Relaxed crystal structures

FeCo3Be4 (Im-3m), relaxed in r2SCAN:
{"group": "Im-3m", "cell": {"a": 5.199}, "sites": [["Fe", "2a", 0, 0, 0], ["Co", "6b", 0, 0.5, 0.5], ["Be", "8c", 0.25, 0.25, 0.25]]}

Co3FeO4 (Pm-3m), relaxed in r2SCAN:
{"group": "Pm-3m", "cell": {"a": 4.237}, "sites": [["Fe", "1a", 0, 0, 0], ["Co", "3c", 0, 0.5, 0.5], ["O", "1b", 0.5, 0.5, 0.5], ["O", "3d", 0.5, 0, 0]]}

Co10Al3B8 (Immm), relaxed in r2SCAN:
{"group": "Immm", "cell": {"a": 2.984, "b": 43.393, "c": 2.822}, "sites": [["Al", "2a", 0, 0, 0], ["Al", "4g", 0, 0.0635, 0], ["Co", "4g", 0, 0.4673, 0], ["Co", "4g", 0, 0.3988, 0], ["Co", "4h", 0, 0.1488, 0.5], ["Co", "4h", 0, 0.3144, 0.5], ["Co", "4g", 0, 0.2316, 0], ["B", "4g", 0, 0.115, 0], ["B", "4h", 0, 0.362, 0.5], ["B", "4h", 0, 0.1965, 0.5], ["B", "4g", 0, 0.2793, 0]]}

Fe2Co2AlB4 (Immm), relaxed in r2SCAN:
{"group": "Immm", "cell": {"a": 2.931, "b": 18.099, "c": 2.879}, "sites": [["Al", "2a", 0, 0, 0], ["Fe", "4g", 0, 0.4112, 0], ["Co", "4h", 0, 0.2059, 0.5], ["B", "4g", 0, 0.1243, 0], ["B", "4h", 0, 0.3203, 0.5]]}

Fe2Co7Al2B8 (Immm), relaxed in r2SCAN:
{"group": "Immm", "cell": {"a": 2.97, "b": 38.015, "c": 2.852}, "sites": [["Co", "2a", 0, 0, 0], ["Al", "4g", 0, 0.4641, 0], ["Fe", "4g", 0, 0.0793, 0], ["Co", "4h", 0, 0.3653, 0.5], ["Co", "4h", 0, 0.1767, 0.5], ["Co", "4g", 0, 0.2709, 0], ["B", "4g", 0, 0.404, 0], ["B", "4h", 0, 0.1224, 0.5], ["B", "4h", 0, 0.3108, 0.5], ["B", "4g", 0, 0.2167, 0]]}

Fe2Co7Al2B8 (I-4m2), relaxed in r2SCAN:
{"group": "I-4m2", "cell": {"a": 2.913, "c": 37.855}, "sites": [["Co", "2a", 0, 0, 0], ["Al", "4e", 0, 0, 0.4643], ["Fe", "4e", 0, 0, 0.0794], ["Co", "4f", 0, 0.5, 0.8656], ["Co", "4f", 0, 0.5, 0.1764], ["Co", "4e", 0, 0, 0.2291], ["B", "4e", 0, 0, 0.4046], ["B", "4f", 0, 0.5, 0.1221], ["B", "4f", 0, 0.5, 0.8112], ["B", "4e", 0, 0, 0.2835]]}

Fe2Co7Al2B8 (Imm2), relaxed in r2SCAN:
{"group": "Imm2", "cell": {"a": 2.974, "b": 2.833, "c": 38.171}, "sites": [["Co", "2a", 0, 0, 0], ["Al", "2a", 0, 0, 0.4645], ["Al", "2a", 0, 0, 0.5362], ["Fe", "2a", 0, 0, 0.0791], ["Co", "2a", 0, 0, 0.9219], ["Co", "2b", 0, 0.5, 0.3679], ["Fe", "2b", 0, 0.5, 0.6368], ["Co", "2b", 0, 0.5, 0.1797], ["Co", "2b", 0, 0.5, 0.826], ["Co", "2a", 0, 0, 0.2738], ["Co", "2a", 0, 0, 0.732], ["B", "2a", 0, 0, 0.4061], ["B", "2a", 0, 0, 0.596], ["B", "2b", 0, 0.5, 0.1227], ["B", "2b", 0, 0.5, 0.88], ["B", "2b", 0, 0.5, 0.3136], ["B", "2b", 0, 0.5, 0.692], ["B", "2a", 0, 0, 0.2195], ["B", "2a", 0, 0, 0.7861]]}
